Relaxed structures from a DFT study of an O vacancy near the interface of amorphous SiO2 on amorphous InGaZnO4

They can include metastable forms and reference structures, such as a clean host or a free molecule. Learned potentials proposed many of the starting structures, and made any amorphous part.

A periodic cell (Ga20In20O149Si35Zn20, charge +2), relaxed in HSE06:
244
Lattice="11 0 0 0 11 0 0 0 26.3236" pbc="T T T"
O 6.802 4.643 0.027
O 7.452 10.011 0.089
Si 9.122 10.133 0.095
O 6.624 1.983 0.471
O 4.568 3.849 0.531
O 9.524 0.555 0.617
Zn 0.316 5.809 0.612
O 1.407 7.596 0.551
Ga 6.188 0.24 0.739
Zn 8.773 2.249 0.659
O 2.159 2.63 0.697
O 2.114 10.593 0.816
In 5.272 5.883 0.852
O 9.384 6.143 0.946
O 9.724 9.027 1.17
O 6.351 7.69 1.306
Ga 0.482 8.705 1.791
Zn 3.003 3.967 1.971
In 8.375 7.517 1.973
In 2.02 1.135 2.163
O 9.032 3.324 2.249
O 1.002 4.778 2.197
O 6.059 10.759 2.511
O 3.284 8.375 2.646
Zn 5.182 8.946 2.555
O 4.416 5.404 2.697
Ga 10.711 3.588 2.892
O 0.356 1.892 3.119
O 10.895 7.443 3.101
O 0.783 10.019 3.11
O 5.992 2.802 3.253
O 3.351 0.119 3.478
O 3.04 2.687 3.459
Zn 7.876 2.576 3.551
O 8.169 8.614 3.703
Ga 5.668 4.523 3.8
Zn 3.853 6.94 3.823
Ga 2.497 9.557 3.779
O 7.141 5.659 3.901
Zn 0.863 5.918 3.891
Zn 7.521 10.413 3.852
In 5.003 1.173 4.062
In 10.736 0.44 4.434
O 8.68 0.973 4.383
O 5.278 8.198 4.452
O 10.472 4.445 4.584
In 9.985 8.244 4.803
O 2.462 6.253 4.926
Zn 6.931 7.399 5.033
Ga 2.504 2.308 5.181
O 6.301 10.968 5.305
In 8.535 4.958 5.366
O 4.884 4.68 5.468
O 2.278 9.206 5.543
O 7.38 3.228 5.58
O 1.302 1.02 5.698
O 10.076 10.028 5.793
O 4.155 1.844 5.912
O 8.669 6.972 5.877
Zn 5.17 9.361 6.027
O 0.225 7.128 6.108
O 1.946 3.754 6.217
Ga 3.25 5.106 6.29
In 7.792 1.233 6.355
Ga 1.93 7.681 6.482
Zn 0.141 4.08 6.569
Ga 5.686 3.62 6.816
O 6.311 8.007 7.081
In 1.975 10.672 7.205
O 9.587 4.921 7.294
O 4.115 10.218 7.348
O 3.065 6.566 7.402
Ga 10.016 6.809 7.497
O 6.128 1.914 7.582
Ga 4.541 0.957 7.655
O 6.739 4.897 7.739
Zn 9.952 10.11 7.746
O 4.052 4.08 7.823
O 8.982 2.323 7.89
O 7.858 10.767 7.954
Ga 7.502 8.892 8.128
O 9.259 8.336 8.248
O 1.639 8.778 8.178
Zn 5.667 6.491 8.319
O 2.858 1.356 8.423
O 0.318 0.173 8.506
Ga 8.144 3.896 8.512
Ga 2.654 3.18 8.601
O 0.784 3.454 8.785
O 0.371 6.367 8.783
Zn 10.504 1.844 9.056
Ga 6.991 0.994 9.308
In 2.354 7.084 9.377
O 4.516 7.519 9.511
O 5.192 0.471 9.578
Ga 10.86 4.868 9.632
O 7.07 2.875 9.798
O 9.01 4.857 9.878
O 6.937 8.862 9.866
In 4.896 9.452 10.039
Zn 0.983 9.597 9.953
O 3.464 3.089 10.364
Zn 5.38 3.674 10.484
O 6.159 5.583 10.637
O 3.202 5.753 10.718
O 2.969 10.06 10.794
O 7.818 0.435 10.86
In 3.157 1.085 10.851
O 10.394 10.188 10.863
O 9.924 2.288 11.109
O 1.424 8.019 11.15
In 8.497 9.397 11.14
Ga 7.946 5.665 11.225
O 0.52 4.942 11.337
Ga 4.727 6.561 11.355
Zn 2.39 4.259 11.546
O 8.848 7.186 11.702
In 7.899 2.341 11.76
Ga 10.694 0.724 11.859
O 1.347 1.52 11.88
O 5.785 2.451 12.135
O 4.823 8.364 12.063
In 0.323 6.829 12.448
Zn 10.472 3.789 12.477
O 7.834 4.357 12.535
In 2.734 8.895 12.758
O 3.642 1.162 12.939
O 4.631 5.545 13.096
O 7.654 9.355 13.055
Si 5.168 1.496 13.366
O 2.295 6.812 13.433
O 9.952 10.959 13.399
O 5.941 0.074 13.459
O 2.455 4.121 13.479
O 10.273 5.454 13.632
Zn 8.557 7.709 13.648
Ga 5.799 9.079 13.566
O 10.45 8.31 13.673
O 1.385 10.102 13.774
In 1.952 2.018 13.926
O 8.266 1.977 13.931
O 10.851 2.596 13.934
In 6.168 4.155 13.891
Si 3.184 5.533 13.93
Zn 7.882 0.071 13.981
Si 10.855 9.802 14.155
O 6.58 7.587 14.451
O 4.109 9.204 14.488
O 5.273 2.474 14.615
Si 9.524 2.465 14.867
Si 9.799 5.372 15.173
O 9.139 3.928 15.443
O 8.67 6.553 15.396
O 3.457 5.606 15.51
O 6.445 5.151 15.583
Si 7.014 6.613 15.675
O 10.326 9.929 15.701
O 2.106 1.924 15.896
O 9.832 1.485 16.098
O 0.051 5.613 16.129
Si 4.085 9.679 16.062
O 5.389 10.632 16.185
O 7.887 10.848 16.35
O 2.759 10.458 16.518
Si 9.514 10.988 16.612
Si 3.582 5.095 17.043
Si 2.442 0.955 17.112
O 4.365 3.705 17.06
O 6.705 7.275 17.104
O 4.335 8.447 17.052
Si 6.495 0.208 17.193
O 6.271 1.789 17.422
O 2.08 4.948 17.648
Si 0.568 5.517 17.647
Si 5.296 7.46 17.891
O 3.74 1.392 17.994
Si 4.909 2.508 17.97
O 4.443 6.1 17.98
O 1.207 0.911 18.157
O 0.544 7.032 18.22
O 9.849 10.811 18.161
O 10.554 4.598 18.516
O 6.476 10.48 18.628
Si 10.868 0.752 19.023
O 10.051 2.128 19.268
O 5.742 8.072 19.327
O 5.259 3.085 19.447
O 2.554 8.171 19.538
Si 1.118 7.434 19.663
Si 10.281 3.633 19.784
Si 5.854 9.619 19.844
O 4.325 9.995 20.243
O 0.2 0.074 20.439
O 0.126 8.439 20.448
O 3.037 4.007 20.484
O 1.319 6.075 20.496
O 0.571 3.581 20.738
Si 4.619 3.867 20.692
O 9.052 4.183 20.721
Si 3.286 8.892 20.795
O 5.163 5.386 20.869
Si 1.703 4.642 21.099
O 6.707 9.863 21.183
Si 0.556 9.761 21.292
O 2.138 9.653 21.64
O 3.994 7.729 21.688
Si 4.929 6.466 22.044
O 4.897 3.06 22.061
Si 8.75 4.043 22.304
O 6.409 6.988 22.393
O 7.476 3.102 22.541
O 1.816 4.873 22.688
O 10.779 9.81 22.691
Si 6.71 10.425 22.715
O 6.039 0.887 22.862
O 8.823 8.075 22.944
Si 6.057 2.48 23.004
O 10.076 3.502 23.045
O 8.436 5.465 23.124
O 8.287 10.65 23.061
O 4.266 5.694 23.337
Si 7.728 6.954 23.271
Si 9.386 9.534 23.41
O 6.022 9.397 23.727
Si 2.819 5.185 23.891
O 5.753 2.935 24.537
Si 10.488 3.496 24.609
O 2.887 3.803 24.749
O 2.238 6.434 24.776
O 0.665 2.428 24.859
O 7.383 7.002 24.877
O 9.654 9.579 25.002
O 2.933 1.03 25.078
O 2.723 9.186 25.096
O 10.796 4.992 25.205
Si 2.198 2.472 25.404
O 9.063 3.217 25.37
In 8.607 5.325 25.573
In 5.988 8.582 25.557
Si 2.624 7.685 25.729
Si 3.095 10.595 25.867
Si 5.887 3.288 26.099
O 4.198 7.366 26.145
O 4.713 10.409 26.277

A periodic cell (Ga20In20O149Si35Zn20), relaxed in HSE06:
244
Lattice="11 0 0 0 11 0 0 0 26.3236" pbc="T T T"
O 6.839 4.576 0.005
Si 9.278 10.104 0.069
O 4.704 10.345 0.065
O 7.584 10.002 0.165
O 9.718 0.581 0.361
O 6.675 1.926 0.411
O 1.561 7.512 0.538
Zn 8.807 2.173 0.589
O 4.607 3.797 0.568
Zn 0.447 5.83 0.565
Ga 6.233 0.187 0.713
O 2.119 2.497 0.74
O 2.063 10.448 0.824
In 5.387 5.834 0.938
O 9.549 6.067 1.016
O 6.693 7.456 1.109
O 9.975 9.083 1.139
In 8.664 7.623 1.919
Ga 0.936 8.787 1.908
Zn 2.99 3.876 1.974
O 9.032 3.283 2.145
In 1.794 1.008 2.224
O 1.06 4.777 2.18
O 6.039 10.85 2.49
O 4.312 5.459 2.689
Zn 4.598 9.442 2.74
Ga 10.678 3.66 2.826
O 2.719 8.504 2.854
O 10.915 7.572 3.099
O 5.965 2.915 3.188
O 0.714 10.247 3.159
O 0.368 2.038 3.319
O 3.485 10.98 3.349
O 3.107 2.542 3.435
Zn 7.838 2.634 3.477
O 8.152 8.649 3.647
Ga 5.559 4.588 3.816
Zn 3.659 7.037 3.75
Zn 7.47 10.428 3.794
O 7.019 5.705 3.923
Zn 0.771 5.991 3.866
In 4.988 1.276 3.991
Ga 2.213 9.908 4.166
O 8.513 1.013 4.323
O 5.131 8.274 4.275
O 10.322 4.628 4.428
Zn 6.868 7.503 4.843
In 9.972 8.421 4.768
O 2.368 6.251 4.957
In 10.591 1.08 5.062
Ga 2.558 2.256 5.182
O 6.172 10.944 5.254
In 8.404 5.036 5.376
O 1.726 0.606 5.451
O 4.756 4.675 5.458
O 7.275 3.259 5.58
O 2.628 9.117 5.736
O 8.653 7.054 5.819
O 10.078 10.169 5.786
O 4.229 1.882 5.938
Zn 5.031 9.371 5.964
Zn 10.832 3.613 6.144
O 1.814 3.672 6.083
O 0.194 7.32 6.124
In 7.665 1.21 6.29
Ga 3.105 5.016 6.268
Ga 1.945 7.597 6.491
Ga 5.602 3.599 6.765
O 6.218 8.006 6.935
O 9.52 4.848 7.227
In 2.071 10.577 7.315
O 3.091 6.487 7.42
Ga 9.988 6.752 7.431
O 6.121 1.942 7.612
O 4.254 10.187 7.576
O 6.601 4.932 7.704
Zn 9.899 10.03 7.719
Ga 4.563 0.994 7.753
O 3.931 4.008 7.789
O 7.828 10.714 7.855
Ga 7.441 8.848 8.006
O 8.659 2.227 8.116
Zn 5.43 6.529 8.115
Zn 10.578 1.897 8.164
O 9.193 8.268 8.239
O 0.314 0.144 8.329
O 1.663 8.724 8.261
O 2.836 1.329 8.417
Ga 8.02 3.975 8.521
Ga 2.586 3.143 8.656
O 0.343 6.291 8.738
O 0.752 3.369 8.858
Ga 7.109 1.155 9.243
In 2.293 7.019 9.397
O 4.458 7.537 9.491
O 5.224 0.601 9.649
Ga 10.803 4.797 9.611
O 6.865 8.887 9.752
In 4.823 9.535 9.777
O 6.955 3.019 9.867
O 8.955 4.911 9.85
Zn 0.993 9.592 9.988
O 3.415 3.092 10.399
Zn 5.289 3.761 10.524
O 6.132 5.632 10.694
O 3.207 5.743 10.736
O 2.946 10.08 10.743
O 7.851 0.525 10.825
O 10.366 10.25 10.751
In 3.191 1.09 10.919
In 8.452 9.441 10.971
Ga 7.919 5.699 11.229
O 1.406 8.015 11.165
O 0.477 4.971 11.326
Ga 4.717 6.639 11.319
O 9.843 2.442 11.353
Zn 2.325 4.274 11.555
Ga 10.628 0.817 11.725
O 8.872 7.21 11.667
In 7.835 2.455 11.772
O 1.329 1.52 11.889
O 4.78 8.395 12.064
O 5.744 2.501 12.208
In 0.251 6.842 12.418
Zn 10.485 3.815 12.576
O 7.773 4.453 12.596
In 2.737 8.87 12.745
O 7.618 9.388 12.891
O 3.638 1.16 13.005
O 4.587 5.586 13.115
O 9.979 10.988 13.311
Si 5.159 1.53 13.435
O 5.952 0.113 13.513
O 2.422 4.125 13.487
O 2.235 6.816 13.455
Ga 5.793 9.131 13.516
Zn 8.535 7.777 13.583
O 10.42 8.341 13.646
Zn 7.947 0.117 13.718
O 10.259 5.473 13.667
O 1.402 10.09 13.762
In 1.906 2.004 13.931
In 6.101 4.216 13.903
Si 3.142 5.545 13.931
O 8.259 1.998 13.986
O 10.869 2.642 14.087
Si 10.855 9.835 14.094
O 6.658 7.697 14.457
O 4.131 9.202 14.499
O 5.257 2.515 14.679
Si 9.498 2.48 14.939
Si 9.785 5.386 15.204
O 8.69 6.589 15.435
O 9.102 3.955 15.5
O 3.432 5.596 15.517
O 6.409 5.251 15.575
O 10.324 9.976 15.638
Si 7.041 6.685 15.674
O 2.166 1.927 15.899
O 0.059 5.596 16.149
Si 4.108 9.662 16.068
O 9.768 1.492 16.181
O 5.411 10.601 16.242
O 2.782 10.448 16.514
O 7.908 10.754 16.497
Si 9.519 10.961 16.628
Si 3.608 5.083 17.039
Si 2.499 0.949 17.1
O 4.408 3.702 17.066
O 6.715 7.335 17.109
O 4.31 8.427 17.072
Si 6.517 0.173 17.252
O 6.323 1.768 17.425
O 2.114 4.923 17.666
Si 0.59 5.455 17.654
Si 5.302 7.46 17.894
O 3.799 1.376 17.986
Si 4.962 2.495 17.955
O 4.475 6.084 17.978
O 9.976 10.7 18.143
O 1.287 0.908 18.166
O 0.531 6.949 18.283
O 10.609 4.484 18.499
O 6.429 10.503 18.721
Si 10.957 0.661 19.009
O 10.104 2.01 19.263
O 5.739 8.052 19.344
O 5.312 3.058 19.436
O 2.555 8.063 19.597
Si 1.108 7.345 19.724
Si 10.344 3.513 19.762
Si 5.829 9.586 19.9
O 4.292 9.919 20.302
O 0.321 10.991 20.42
O 3.097 4.011 20.471
O 0.126 8.368 20.495
O 1.286 5.996 20.579
O 0.64 3.477 20.716
Si 4.676 3.824 20.688
O 9.088 4.024 20.663
O 5.264 5.323 20.885
Si 3.296 8.779 20.852
Si 1.74 4.557 21.122
Si 0.592 9.692 21.319
O 6.663 9.79 21.256
O 4.02 7.617 21.727
O 2.153 9.522 21.716
O 4.927 2.977 22.036
Si 4.991 6.378 22.078
Si 8.79 3.947 22.251
O 6.436 6.961 22.445
O 7.503 3.027 22.538
O 1.882 4.728 22.714
O 10.793 9.821 22.693
O 8.862 8.047 22.808
Si 6.722 10.368 22.784
O 6.044 0.828 22.916
O 8.521 5.419 22.906
Si 6.079 2.427 23.015
O 10.116 3.423 23.006
O 8.307 10.613 23.055
Si 7.843 6.866 23.186
O 4.338 5.545 23.332
Si 9.397 9.477 23.379
Si 2.891 5.059 23.915
O 6.087 9.364 23.853
O 5.745 2.91 24.527
Si 10.521 3.473 24.575
O 0.682 2.385 24.842
O 2.923 3.696 24.803
O 2.362 6.349 24.757
O 7.599 6.895 24.799
O 9.634 9.423 24.964
O 2.92 0.928 25.124
O 2.81 9.101 25.089
O 10.855 4.965 25.161
O 9.089 3.22 25.329
Si 2.19 2.374 25.446
In 6.221 8.442 25.63
In 8.678 5.291 25.694
Si 2.754 7.594 25.723
Si 3.111 10.494 25.909
Si 5.908 3.244 26.099
O 4.313 7.31 26.189

A periodic cell (Ga20In20O149Si35Zn20), relaxed in HSE06:
244
Lattice="11 0 0 0 11 0 0 0 26.3236" pbc="T T T"
O 4.714 10.351 0.046
Si 9.278 10.114 0.068
O 7.585 10.012 0.171
O 9.72 0.591 0.359
O 6.682 1.937 0.427
O 1.57 7.517 0.541
Zn 8.825 2.19 0.608
O 4.617 3.804 0.575
Zn 0.451 5.834 0.575
Ga 6.232 0.197 0.71
O 2.156 2.499 0.75
O 2.072 10.449 0.818
In 5.396 5.837 0.941
O 9.553 6.079 1.014
O 6.702 7.46 1.116
O 9.976 9.092 1.136
In 8.674 7.633 1.927
Ga 0.945 8.786 1.909
Zn 2.98 3.893 2.002
In 1.78 1.004 2.214
O 9.038 3.311 2.161
O 1.068 4.787 2.183
O 6.016 10.855 2.485
O 4.332 5.467 2.703
Ga 10.694 3.67 2.849
Zn 4.585 9.455 2.752
O 2.733 8.519 2.862
O 10.915 7.58 3.098
O 5.971 2.924 3.221
O 0.714 10.237 3.157
O 3.464 0.015 3.346
O 0.354 2.022 3.28
O 3.091 2.608 3.509
Zn 7.845 2.621 3.465
O 8.162 8.652 3.665
Ga 5.564 4.599 3.838
Zn 3.663 7.048 3.752
Zn 7.44 10.417 3.785
Zn 0.755 6.006 3.898
In 4.98 1.287 3.999
O 7.033 5.699 3.965
Ga 2.207 9.927 4.179
O 8.507 0.99 4.295
O 5.142 8.276 4.284
O 10.386 4.614 4.466
In 9.993 8.471 4.764
O 2.387 6.218 4.943
Zn 6.88 7.495 4.875
In 10.584 1.156 5.08
Ga 2.57 2.271 5.244
O 6.161 10.947 5.252
In 8.481 5.025 5.356
O 1.73 0.626 5.467
O 4.764 4.667 5.498
O 7.316 3.265 5.615
O 2.631 9.127 5.74
O 8.687 7.053 5.822
O 10.184 10.202 5.812
O 4.26 1.911 5.948
Zn 5.021 9.361 5.97
O 0.206 7.319 6.084
In 7.701 1.205 6.27
Ga 3.13 5.069 6.265
Zn 10.826 3.509 6.367
O 1.927 3.621 6.378
Ga 1.927 7.635 6.532
Ga 5.667 3.613 6.77
O 6.25 8.007 6.941
O 9.537 4.851 7.256
In 2.007 10.613 7.33
O 3.003 6.458 7.446
Ga 9.986 6.792 7.4
O 6.154 1.917 7.587
O 4.257 10.192 7.57
Ga 4.554 1.005 7.708
O 6.66 4.954 7.715
Zn 9.904 10.113 7.729
O 7.865 10.733 7.813
O 4.11 3.986 7.987
Ga 7.471 8.893 7.973
O 8.688 2.224 8.229
O 9.215 8.311 8.225
O 1.647 8.752 8.24
O 2.812 1.334 8.314
Zn 5.639 6.59 8.292
O 0.288 0.163 8.523
Ga 2.505 3.133 8.503
Ga 8.059 3.982 8.525
O 0.334 6.358 8.728
O 0.67 3.376 8.842
Zn 10.41 1.814 9.086
Ga 7.053 1.224 9.218
In 2.3 7.044 9.407
O 4.423 7.589 9.472
O 5.174 0.646 9.63
Ga 10.811 4.861 9.572
O 6.846 8.912 9.708
In 4.794 9.577 9.719
O 6.849 3.094 9.843
Zn 5.09 3.985 9.882
O 8.976 4.885 9.878
Zn 0.966 9.636 9.996
O 3.301 3.072 10.314
O 6.157 5.783 10.512
O 3.285 5.699 10.659
O 2.934 10.11 10.74
O 7.802 0.543 10.764
In 3.24 1.12 10.937
O 10.347 10.217 10.878
In 8.41 9.458 10.957
O 1.404 8.016 11.148
O 9.861 2.319 11.197
Ga 7.899 5.716 11.189
O 0.497 4.974 11.293
Ga 4.728 6.654 11.323
Zn 2.352 4.271 11.513
O 8.871 7.21 11.647
In 7.778 2.467 11.706
Ga 10.659 0.751 11.884
O 1.337 1.498 11.925
O 4.767 8.398 12.067
O 5.763 2.414 12.291
In 0.236 6.839 12.405
Zn 10.495 3.775 12.467
O 7.735 4.45 12.525
In 2.734 8.885 12.73
O 7.602 9.386 12.875
O 3.637 1.091 13.031
O 4.594 5.599 13.077
O 2.236 6.808 13.417
O 9.956 10.953 13.43
Si 5.153 1.471 13.496
O 2.446 4.123 13.453
Ga 5.776 9.104 13.528
O 5.942 0.053 13.615
O 10.264 5.421 13.621
Zn 8.513 7.765 13.555
O 10.403 8.292 13.684
Zn 7.917 0.099 13.77
In 6.047 4.132 13.827
O 1.376 10.044 13.774
In 1.943 2.03 13.937
O 8.264 1.997 13.907
Si 3.152 5.55 13.902
O 10.854 2.602 13.975
Si 10.848 9.773 14.16
O 6.646 7.661 14.424
O 4.109 9.168 14.511
O 5.186 2.474 14.731
Si 9.504 2.451 14.872
Si 9.783 5.354 15.159
O 8.669 6.537 15.387
O 9.13 3.912 15.468
O 6.397 5.186 15.489
O 3.435 5.587 15.49
Si 7.019 6.62 15.621
O 10.341 9.901 15.71
O 2.106 1.922 15.911
O 9.788 1.45 16.103
O 0.041 5.595 16.123
Si 4.088 9.643 16.074
O 5.391 10.577 16.264
O 2.764 10.443 16.507
O 7.898 10.762 16.451
Si 9.513 10.945 16.621
Si 3.594 5.072 17.017
Si 2.471 0.938 17.101
O 4.39 3.691 17.06
O 6.688 7.266 17.058
O 4.293 8.41 17.079
Si 6.513 0.16 17.243
O 6.306 1.753 17.425
O 2.094 4.915 17.631
Si 0.574 5.457 17.629
Si 4.944 2.484 17.946
Si 5.297 7.432 17.874
O 3.774 1.372 17.979
O 4.455 6.066 17.968
O 1.263 0.878 18.171
O 9.92 10.732 18.155
O 0.531 6.95 18.261
O 10.595 4.498 18.492
O 6.47 10.483 18.71
Si 10.927 0.669 19.017
O 10.096 2.031 19.26
O 5.767 8.03 19.312
O 5.298 3.047 19.428
O 2.56 8.057 19.572
Si 1.112 7.344 19.702
Si 10.339 3.533 19.761
Si 5.851 9.563 19.878
O 4.31 9.903 20.259
O 0.281 10.996 20.43
O 3.097 4.007 20.477
O 0.133 8.372 20.472
O 1.291 6 20.564
O 0.637 3.488 20.71
Si 4.677 3.819 20.684
O 9.09 4.042 20.675
Si 3.303 8.778 20.821
O 5.266 5.319 20.873
Si 1.741 4.564 21.119
O 6.665 9.77 21.246
Si 0.593 9.691 21.307
O 4.027 7.62 21.703
O 2.163 9.537 21.677
O 4.939 2.977 22.034
Si 4.994 6.378 22.064
Si 8.797 3.95 22.263
O 6.441 6.955 22.434
O 7.514 3.024 22.546
O 1.879 4.74 22.712
O 10.815 9.792 22.696
O 8.868 8.04 22.809
Si 6.737 10.361 22.769
O 6.057 0.822 22.9
O 8.521 5.417 22.93
Si 6.087 2.421 23.015
O 10.126 3.425 23.016
O 8.326 10.609 23.023
Si 7.841 6.868 23.19
O 4.337 5.551 23.319
Si 9.406 9.473 23.372
O 6.113 9.361 23.848
Si 2.894 5.066 23.91
O 5.75 2.894 24.531
Si 10.531 3.483 24.586
O 2.933 3.704 24.8
O 2.371 6.356 24.757
O 7.592 6.904 24.801
O 0.692 2.398 24.864
O 9.628 9.436 24.961
O 2.924 0.934 25.12
O 2.817 9.103 25.084
O 10.863 4.977 25.163
O 9.101 3.23 25.342
Si 2.206 2.384 25.454
In 6.225 8.45 25.636
In 8.684 5.303 25.691
Si 2.761 7.599 25.724
Si 3.118 10.499 25.901
Si 5.915 3.248 26.1
O 4.32 7.316 26.194
O 6.844 4.583 26.317

A periodic cell (Ga20In20O149Si35Zn20, charge +1, net moment 1 μB), relaxed in HSE06:
244
Lattice="11 0 0 0 11 0 0 0 26.3236" pbc="T T T"
O 6.8 4.635 0.016
O 7.454 10.011 0.082
Si 9.124 10.111 0.096
O 6.634 1.973 0.463
O 4.57 3.831 0.529
O 1.404 7.588 0.545
O 9.547 0.543 0.571
Zn 0.319 5.8 0.613
Ga 6.187 0.232 0.745
Zn 8.786 2.231 0.662
O 2.161 2.632 0.694
O 2.11 10.598 0.808
In 5.266 5.872 0.859
O 9.394 6.134 0.94
O 9.716 9.015 1.183
O 6.352 7.678 1.294
Ga 0.475 8.681 1.806
Zn 2.994 3.969 1.989
In 8.372 7.477 2.007
In 2.022 1.135 2.162
O 9.034 3.325 2.239
O 1.007 4.771 2.193
O 6.056 10.746 2.51
O 3.28 8.362 2.644
Zn 5.188 8.927 2.566
O 4.408 5.39 2.7
Ga 10.715 3.578 2.889
O 0.34 1.871 3.092
O 10.874 7.415 3.1
O 0.787 9.98 3.14
O 5.986 2.794 3.25
O 3.355 0.115 3.45
Zn 7.873 2.572 3.544
O 3.019 2.689 3.477
O 8.155 8.6 3.719
Ga 5.677 4.519 3.799
Zn 3.851 6.931 3.827
Ga 2.514 9.553 3.786
O 7.148 5.666 3.89
Zn 0.86 5.909 3.9
Zn 7.51 10.399 3.864
In 5.009 1.155 4.063
In 10.719 0.434 4.43
O 8.662 0.963 4.368
O 5.267 8.188 4.461
O 10.498 4.427 4.589
In 9.98 8.254 4.803
O 2.462 6.238 4.932
Zn 6.93 7.397 5.05
Ga 2.494 2.287 5.194
O 6.283 10.942 5.322
In 8.558 4.959 5.356
O 4.884 4.651 5.465
O 7.389 3.239 5.581
O 2.425 9.223 5.58
O 1.282 1.006 5.705
O 10.081 10.03 5.811
O 4.116 1.74 5.914
O 8.683 6.969 5.893
Zn 5.145 9.353 6.048
O 0.241 7.166 6.113
O 1.968 3.724 6.273
Ga 3.258 5.098 6.295
In 7.801 1.23 6.351
Ga 1.951 7.695 6.486
Zn 0.14 4.037 6.581
Ga 5.73 3.648 6.825
O 6.311 7.992 7.073
In 1.976 10.684 7.227
O 9.605 4.923 7.303
O 3.053 6.551 7.41
Ga 10.019 6.823 7.493
O 4.206 10.167 7.532
O 6.137 1.929 7.566
Ga 4.55 0.976 7.668
O 6.767 4.922 7.744
O 4.084 4.075 7.833
Zn 9.942 10.126 7.756
O 8.985 2.328 7.908
O 7.854 10.781 7.964
Ga 7.5 8.899 8.106
O 1.658 8.787 8.176
Zn 5.681 6.49 8.338
O 9.254 8.342 8.272
O 2.849 1.357 8.403
O 0.32 0.171 8.538
Ga 8.166 3.913 8.512
Ga 2.65 3.186 8.57
O 0.78 3.459 8.793
O 0.363 6.385 8.795
Zn 10.508 1.851 9.062
Ga 6.996 1.023 9.314
In 2.338 7.075 9.382
O 4.497 7.515 9.499
O 5.18 0.572 9.617
Ga 10.857 4.877 9.631
O 7.066 2.906 9.798
O 6.871 8.906 9.825
In 4.799 9.509 9.773
O 9.012 4.864 9.895
Zn 0.979 9.618 9.959
O 3.447 3.1 10.352
Zn 5.362 3.692 10.457
O 6.15 5.608 10.628
O 3.202 5.771 10.737
O 2.95 10.077 10.739
O 7.827 0.468 10.867
In 3.169 1.098 10.857
O 10.373 10.177 10.876
O 9.926 2.302 11.132
In 8.454 9.404 11.086
Ga 7.935 5.679 11.221
O 1.416 8.03 11.152
O 0.524 4.954 11.338
Ga 4.726 6.608 11.341
Zn 2.392 4.268 11.54
O 8.835 7.203 11.688
In 7.894 2.382 11.756
Ga 10.682 0.718 11.853
O 1.342 1.507 11.894
O 5.779 2.478 12.146
O 4.791 8.374 12.066
In 0.313 6.841 12.446
Zn 10.498 3.786 12.479
O 7.812 4.387 12.544
In 2.747 8.895 12.728
O 3.645 1.167 12.946
O 7.639 9.366 13.014
O 4.621 5.561 13.1
Si 5.169 1.513 13.373
O 2.276 6.817 13.443
O 9.963 10.968 13.415
O 5.946 0.094 13.474
O 2.451 4.123 13.478
Ga 5.787 9.095 13.53
O 10.267 5.455 13.629
Zn 8.543 7.729 13.626
O 10.436 8.309 13.685
O 1.391 10.082 13.772
Zn 7.898 0.085 13.904
In 1.952 2.021 13.925
O 8.273 1.99 13.93
In 6.139 4.178 13.879
Si 3.174 5.541 13.925
O 10.86 2.612 13.959
Si 10.861 9.799 14.157
O 6.59 7.618 14.45
O 4.113 9.221 14.488
O 5.263 2.49 14.624
Si 9.523 2.472 14.874
Si 9.792 5.378 15.168
O 8.669 6.56 15.396
O 9.134 3.934 15.455
O 3.446 5.606 15.509
O 6.433 5.173 15.575
Si 7.013 6.63 15.666
O 10.34 9.935 15.708
O 2.111 1.928 15.899
O 9.822 1.49 16.108
O 0.046 5.617 16.127
Si 4.09 9.687 16.057
O 5.388 10.642 16.201
O 7.892 10.837 16.378
O 2.762 10.461 16.525
Si 9.515 10.987 16.613
Si 3.581 5.1 17.04
O 4.331 8.452 17.049
Si 2.45 0.959 17.113
O 4.369 3.712 17.067
O 6.705 7.284 17.101
Si 6.501 0.211 17.201
O 6.281 1.794 17.425
O 2.079 4.95 17.65
Si 0.566 5.516 17.641
Si 5.295 7.467 17.884
O 3.748 1.398 17.996
Si 4.917 2.512 17.968
O 4.44 6.107 17.977
O 1.221 0.918 18.167
O 0.54 7.029 18.222
O 9.867 10.804 18.162
O 10.556 4.594 18.513
O 6.47 10.493 18.644
Si 10.878 0.747 19.023
O 10.057 2.121 19.268
O 5.737 8.076 19.324
O 5.268 3.083 19.448
O 2.551 8.173 19.538
Si 1.118 7.431 19.663
Si 10.284 3.627 19.78
Si 5.851 9.619 19.849
O 4.322 9.994 20.253
O 0.207 0.068 20.44
O 3.04 3.998 20.481
O 1.327 6.071 20.493
O 0.125 8.431 20.451
O 0.575 3.579 20.732
Si 4.623 3.861 20.692
O 9.053 4.17 20.715
Si 3.285 8.887 20.799
O 5.163 5.381 20.867
Si 1.709 4.637 21.095
O 6.705 9.851 21.189
Si 0.554 9.754 21.297
O 2.135 9.643 21.647
O 3.993 7.721 21.685
Si 4.931 6.46 22.044
O 4.901 3.051 22.058
Si 8.751 4.029 22.299
O 6.411 6.982 22.386
O 7.478 3.084 22.531
O 1.821 4.867 22.682
O 10.774 9.805 22.692
Si 6.708 10.41 22.724
O 6.038 0.875 22.86
O 8.825 8.062 22.922
Si 6.059 2.468 23.005
O 10.076 3.488 23.038
O 8.435 5.453 23.102
O 8.285 10.635 23.069
O 4.268 5.687 23.332
Si 7.732 6.94 23.263
Si 9.382 9.515 23.413
O 6.02 9.381 23.732
Si 2.818 5.185 23.891
O 5.756 2.925 24.533
Si 10.49 3.489 24.604
O 2.888 3.804 24.746
O 0.672 2.425 24.848
O 2.234 6.442 24.756
O 7.394 6.989 24.866
O 9.647 9.533 25.004
O 2.936 1.03 25.071
O 2.722 9.185 25.093
O 10.8 4.987 25.192
Si 2.202 2.471 25.405
O 9.068 3.207 25.367
In 8.609 5.315 25.582
In 5.994 8.57 25.571
Si 2.621 7.684 25.727
Si 3.095 10.595 25.866
Si 5.89 3.277 26.1
O 4.192 7.354 26.137
O 4.714 10.41 26.266
